Relaxed structures from a DFT study of a free-standing (101) film of 12 cation layers cut from polar orthorhombic (Pca21) HfO2; polar axis c, with 1 × (F⁻ added on the positive face and O replaced by F on the negative face) per 36 Å² cell

They can include metastable forms, forms that only their symmetry keeps from distorting, and reference structures, such as a clean host or a free molecule. Many lattices were held, and may come from another functional. Learned potentials proposed many of the starting structures, and made any amorphous part.

A film (2 F, 24 Hf and 47 O atoms), relaxed in r2SCAN+rVV10:
73
Lattice="5.0147 0 0 0 7.2581 0 0 0 36.7" pbc="T T F"
O 1.826 5.939 7.004
F 4.449 1.023 7.459
O 2.044 2.295 7.768
Hf 1.234 4.287 7.945
Hf 1.277 0.369 8.009
O 4.339 3.892 8.162
O 0.513 6.049 9.12
Hf 3.626 2.289 9.339
O 2.757 0.19 9.483
O 2.233 4.015 9.662
O 0.4 1.403 9.766
Hf 3.767 5.554 9.924
O 4.568 3.902 10.753
Hf 1.357 0.328 11.285
O 2.758 2.013 11.306
O 2.3 5.608 11.53
O 4.591 6.616 11.549
Hf 1.356 3.659 11.631
O 0.451 1.949 12.42
O 2.283 0.171 13.214
Hf 3.667 5.685 13.191
O 2.726 3.669 13.318
O 0.403 4.647 13.303
Hf 3.683 1.785 13.366
O 4.604 0.076 14.202
Hf 1.341 3.787 14.975
O 2.712 5.529 15.048
O 2.3 1.804 15.135
O 4.632 2.726 15.077
Hf 1.342 7.182 15.2
O 0.38 5.443 15.968
Hf 3.673 1.911 16.768
O 0.381 0.842 16.897
O 2.303 3.653 16.858
Hf 3.675 5.293 17.02
O 2.72 7.179 16.953
O 4.646 3.556 17.763
Hf 1.349 0.034 18.588
O 2.721 1.776 18.666
O 4.645 6.212 18.709
Hf 1.345 3.411 18.829
O 2.301 5.296 18.772
O 0.377 1.674 19.573
Hf 3.675 5.411 20.401
O 0.368 4.317 20.514
O 2.306 7.157 20.479
Hf 3.676 1.528 20.635
O 2.723 3.416 20.596
O 4.656 7.051 21.385
Hf 1.347 3.523 22.218
O 4.664 2.405 22.328
O 2.714 5.305 22.293
O 2.301 1.526 22.403
Hf 1.337 6.919 22.466
O 0.362 5.164 23.168
Hf 3.663 1.664 24.024
O 2.328 3.428 24.061
O 0.378 0.518 24.194
Hf 3.683 5.021 24.227
O 2.766 6.933 24.262
O 4.651 3.26 24.944
O 2.634 1.651 25.92
Hf 1.409 7.075 25.886
O 2.24 5.05 25.979
O 4.751 5.784 26.021
Hf 1.212 3.17 26.201
O 0.343 1.262 26.868
Hf 3.527 5.12 27.504
O 4.891 3.631 27.705
O 2.786 7.016 27.714
Hf 3.691 1.761 27.862
O 2.447 3.393 27.924
F 4.061 1.372 29.696

A film (2 F, 24 Hf and 47 O atoms), relaxed in r2SCAN+rVV10:
73
Lattice="5.0147 0 0 0 7.2581 0 0 0 37.3" pbc="T T F"
F 0.395 0.401 7.007
O 2.605 5.712 8.328
O 2.271 2.129 8.463
Hf 1.385 4.041 8.55
Hf 1.451 0.189 8.615
O 4.544 3.479 8.728
O 0.374 5.868 9.361
Hf 3.675 2.233 10.109
O 0.384 1.164 10.196
O 2.786 0.195 10.278
O 2.204 3.902 10.313
Hf 3.681 5.531 10.324
O 4.555 3.889 11.29
Hf 1.346 0.303 11.923
O 2.707 2.033 12.013
O 2.274 5.593 12.101
O 4.627 6.522 12.056
Hf 1.31 3.685 12.264
O 0.37 1.933 12.942
Hf 3.66 5.69 13.727
O 2.28 0.16 13.826
O 2.704 3.687 13.944
O 0.373 4.631 13.922
Hf 3.656 1.792 13.99
O 4.623 0.066 14.751
Hf 1.342 3.802 15.595
O 2.721 5.541 15.643
O 2.294 1.804 15.747
O 4.639 2.716 15.682
Hf 1.338 7.176 15.803
O 0.385 5.451 16.583
Hf 3.673 1.916 17.377
O 0.373 0.836 17.498
O 2.306 3.658 17.466
Hf 3.67 5.303 17.618
O 2.717 7.185 17.56
O 4.648 3.561 18.362
Hf 1.345 0.037 19.191
O 2.716 1.781 19.272
O 4.642 6.215 19.314
Hf 1.342 3.416 19.434
O 2.299 5.301 19.374
O 0.372 1.678 20.174
Hf 3.673 5.415 21.002
O 0.366 4.322 21.117
O 2.302 7.16 21.082
Hf 3.672 1.531 21.238
O 2.721 3.42 21.199
O 4.653 7.055 21.988
Hf 1.346 3.526 22.821
O 4.662 2.409 22.929
O 2.712 5.308 22.895
O 2.299 1.53 23.005
Hf 1.335 6.922 23.068
O 0.36 5.168 23.769
Hf 3.663 1.668 24.625
O 2.326 3.432 24.664
O 0.377 0.522 24.795
Hf 3.682 5.025 24.828
O 2.765 6.937 24.862
O 4.65 3.264 25.544
O 2.635 1.654 26.52
Hf 1.409 7.079 26.486
O 2.239 5.054 26.58
O 4.751 5.788 26.62
Hf 1.212 3.174 26.801
O 0.342 1.267 27.465
Hf 3.527 5.124 28.105
O 4.892 3.635 28.304
O 2.787 7.02 28.315
Hf 3.692 1.765 28.462
O 2.448 3.396 28.524
F 4.075 1.373 30.293

A film (2 F, 24 Hf and 47 O atoms), relaxed in r2SCAN+rVV10:
73
Lattice="5.0147 0 0 0 7.2581 0 0 0 36.3" pbc="T T F"
O 1.818 5.946 6.994
F 4.442 1.028 7.443
O 2.036 2.302 7.759
Hf 1.226 4.294 7.935
Hf 1.268 0.377 7.998
O 4.331 3.897 8.15
O 0.503 6.056 9.108
Hf 3.616 2.297 9.33
O 2.748 0.198 9.475
O 2.224 4.024 9.653
O 0.39 1.41 9.754
Hf 3.758 5.563 9.915
O 4.559 3.911 10.742
Hf 1.348 0.337 11.276
O 2.749 2.023 11.298
O 2.29 5.617 11.52
O 4.581 6.624 11.539
Hf 1.346 3.668 11.622
O 0.441 1.958 12.411
O 2.273 0.181 13.205
Hf 3.657 5.695 13.182
O 2.716 3.679 13.309
O 0.393 4.657 13.294
Hf 3.673 1.794 13.357
O 4.593 0.086 14.193
Hf 1.331 3.796 14.966
O 2.701 5.539 15.04
O 2.289 1.814 15.126
O 4.622 2.737 15.068
Hf 1.332 7.191 15.191
O 0.369 5.452 15.96
Hf 3.662 1.921 16.758
O 2.291 3.662 16.849
O 0.369 0.85 16.886
O 2.708 7.189 16.945
Hf 3.664 5.302 17.013
O 4.634 3.565 17.756
Hf 1.336 0.041 18.578
O 2.708 1.788 18.656
O 4.633 6.22 18.702
Hf 1.332 3.422 18.822
O 2.291 5.303 18.765
O 0.364 1.681 19.557
Hf 3.662 5.42 20.398
O 0.361 4.332 20.511
O 2.295 7.165 20.465
Hf 3.662 1.531 20.613
O 2.715 3.424 20.594
O 4.646 7.058 21.375
Hf 1.343 3.541 22.215
O 4.67 2.396 22.297
O 2.704 5.326 22.293
O 2.291 1.529 22.393
Hf 1.32 6.919 22.464
O 0.347 5.169 23.178
Hf 3.68 1.666 23.969
O 2.347 3.454 24.035
O 0.355 0.488 24.184
Hf 3.672 5.031 24.268
O 2.76 6.941 24.287
O 4.676 3.237 24.894
O 2.618 1.732 25.865
Hf 1.382 7.018 25.895
O 2.27 5.046 26.033
O 4.776 5.71 26.092
Hf 1.185 3.274 26.196
O 0.315 1.225 26.834
Hf 3.578 1.702 27.61
O 2.693 7.102 27.633
O 4.834 3.502 27.664
Hf 3.595 5.1 27.699
O 2.42 3.335 27.984
F 4.395 5.839 29.306
